Relaxed surfaces of TiWSi (Pnma)

Miller indices refer to the conventional cell with roughly a = 6.7 Å, b = 3.4 Å, c = 8.1 Å. A slab's termination, or an adsorbate's site, needn't be the most stable one. Unless it was free, the lattice is the bulk crystal's, which may come from another functional.

A (101) slab (8 Si, 8 Ti and 8 W atoms), relaxed in r2SCAN:
24
Lattice="3.3691 0 0 0 10.4815 0 0 0 23.931" pbc="T T F"
Si 0.842 8.115 7.322
Ti 2.527 10.044 7.674
Ti 0.842 5.322 8.101
W 2.527 3.02 8.391
Si 0.842 1.184 8.726
W 2.527 7.339 9.023
W 0.842 9.341 9.769
Si 2.527 5.049 10.028
W 0.842 3.256 10.354
Ti 2.527 0.844 10.856
Ti 0.842 6.478 11.327
Si 2.527 8.531 11.407
Si 0.842 1.95 12.524
Ti 2.527 4.004 12.604
Ti 0.842 9.638 13.075
W 2.527 7.226 13.577
Si 0.842 5.433 13.903
W 2.527 1.141 14.162
W 0.842 3.142 14.908
Si 2.527 9.298 15.205
W 0.842 7.462 15.54
Ti 2.527 5.159 15.83
Ti 0.842 0.437 16.257
Si 2.527 2.367 16.609

A (210) slab (20 Si, 20 Ti and 20 W atoms), relaxed in r2SCAN:
60
Lattice="8.0567 0 0 0 9.5055 0 0 0 25.4253" pbc="T T F"
Si 3.042 2.838 7.295
Si 0.986 7.59 7.295
Ti 2.539 0.279 7.744
Ti 1.49 5.032 7.744
W 0.613 2.321 8.029
W 3.415 7.074 8.029
W 4.478 4.705 8.124
W 7.607 9.458 8.124
Si 6.943 4.109 8.238
Si 5.142 8.862 8.238
Ti 5.345 1.966 8.412
Ti 6.74 6.719 8.412
Si 1.139 0.554 9.852
Ti 2.675 2.721 9.941
Si 2.889 5.307 9.852
Ti 1.353 7.473 9.941
W 3.558 0.039 10.262
W 7.54 2.341 10.343
W 0.471 4.792 10.262
W 4.545 7.094 10.343
Ti 5.387 4.375 10.665
Ti 6.698 9.127 10.665
Si 5.161 1.783 10.941
Si 6.924 6.536 10.941
Si 1.117 2.97 12.123
Si 2.912 7.723 12.123
Ti 1.364 0.38 12.358
Ti 2.665 5.132 12.358
W 3.511 2.429 12.662
W 0.518 7.182 12.662
W 7.539 4.712 12.763
W 4.546 9.464 12.763
Ti 6.693 2.009 13.067
Ti 5.392 6.761 13.067
Si 5.145 4.171 13.302
Si 6.94 8.924 13.302
Si 2.896 0.605 14.484
Si 1.132 5.358 14.484
Ti 1.359 2.766 14.76
Ti 2.669 7.519 14.76
W 0.516 0.047 15.082
W 3.512 4.8 15.082
W 4.499 2.349 15.164
W 7.586 7.102 15.164
Ti 6.703 4.42 15.485
Ti 5.382 9.173 15.485
Si 6.918 1.834 15.574
Si 5.167 6.587 15.574
Ti 2.712 0.422 17.014
Ti 1.317 5.175 17.014
Si 2.915 3.032 17.187
Si 1.114 7.785 17.187
W 0.45 2.436 17.302
W 3.578 7.189 17.302
W 7.443 0.067 17.396
W 4.642 4.82 17.396
Ti 5.518 2.109 17.681
Ti 6.567 6.862 17.681
Si 7.071 4.303 18.131
Si 5.014 9.056 18.131

A (001) slab (8 Si, 8 Ti and 8 W atoms), relaxed in r2SCAN:
24
Lattice="3.3691 0 0 0 6.7046 0 0 0 29.5263" pbc="T T F"
Si 2.527 1.747 7.528
Ti 0.842 3.673 7.658
W 2.527 5.792 8.246
W 0.842 0.898 9.181
Si 0.842 5.03 9.875
Ti 2.527 3.061 10.079
Ti 2.527 6.394 11.395
Si 0.842 1.667 11.581
W 0.842 4.251 12.252
W 2.527 2.42 13.249
Si 2.527 5.012 13.892
Ti 0.842 0.28 14.092
Ti 0.842 3.633 15.434
Si 2.527 1.66 15.635
W 2.527 5.773 16.277
W 0.842 0.898 17.274
Si 0.842 5.019 17.945
Ti 2.527 3.041 18.131
Ti 2.527 6.414 19.448
Si 0.842 1.677 19.651
W 0.842 4.251 20.345
W 2.527 2.439 21.28
Ti 0.842 0.321 21.868
Si 2.527 5.1 21.998

A (112) slab (20 Si, 20 Ti and 20 W atoms), relaxed in r2SCAN:
60
Lattice="7.5035 0 0 3.0254 10.0578 0 0 0 25.7485" pbc="T T F"
Si 4.093 1.824 7.292
Si 10.278 9.531 7.44
W 5.619 3.713 7.635
Ti 1.662 1.223 7.895
W 2.55 7.136 8.115
Si 4.83 5.942 8.206
Ti 7.41 6.203 8.159
W 4.925 8.398 8.196
Ti 7.67 9.38 8.268
Si 7.987 3.59 8.42
Ti 2.996 4.13 8.478
W 6.442 1.538 8.694
Si 5.673 10.049 9.832
W 4.069 2.019 9.855
Si 8.642 7.734 9.983
Ti 3.159 9.485 10.147
Ti 5.899 4.299 10.224
W 8.567 5.284 10.402
W 3.478 6.533 10.435
Ti 6.101 7.546 10.549
Ti 1.379 2.386 10.744
Si 3.407 4.128 11.027
Si 6.381 1.823 11.145
W 7.967 9.859 11.103
Si 4.137 8.239 12.182
W 2.553 0.207 12.273
Si 7.143 5.92 12.33
Ti 9.12 7.692 12.571
Ti 4.4 2.515 12.78
W 7.076 3.508 12.85
W 1.94 4.747 12.899
Ti 4.616 5.74 12.969
Ti 7.4 0.564 13.178
Si 1.873 2.335 13.418
W 6.463 8.049 13.476
Si 4.879 0.016 13.566
Si 2.635 6.433 14.604
W 4.075 8.455 14.646
Si 5.609 4.127 14.722
Ti 7.638 5.87 15.004
Ti 2.915 0.709 15.2
W 5.538 1.723 15.313
W 7.953 2.971 15.346
Ti 3.118 3.957 15.524
Ti 8.882 8.828 15.602
Si 0.374 0.522 15.765
W 4.947 6.237 15.894
Si 6.369 8.265 15.916
W 2.575 6.718 17.055
Ti 6.02 4.126 17.271
Si 8.532 4.666 17.328
Si 4.186 2.314 17.542
Ti 4.372 8.933 17.481
W 6.466 1.12 17.633
Ti 1.606 2.053 17.589
W 7.116 9.915 17.552
Ti 7.354 7.033 17.854
W 3.397 4.543 18.113
Si 9.267 8.782 18.309
Si 4.923 6.432 18.456
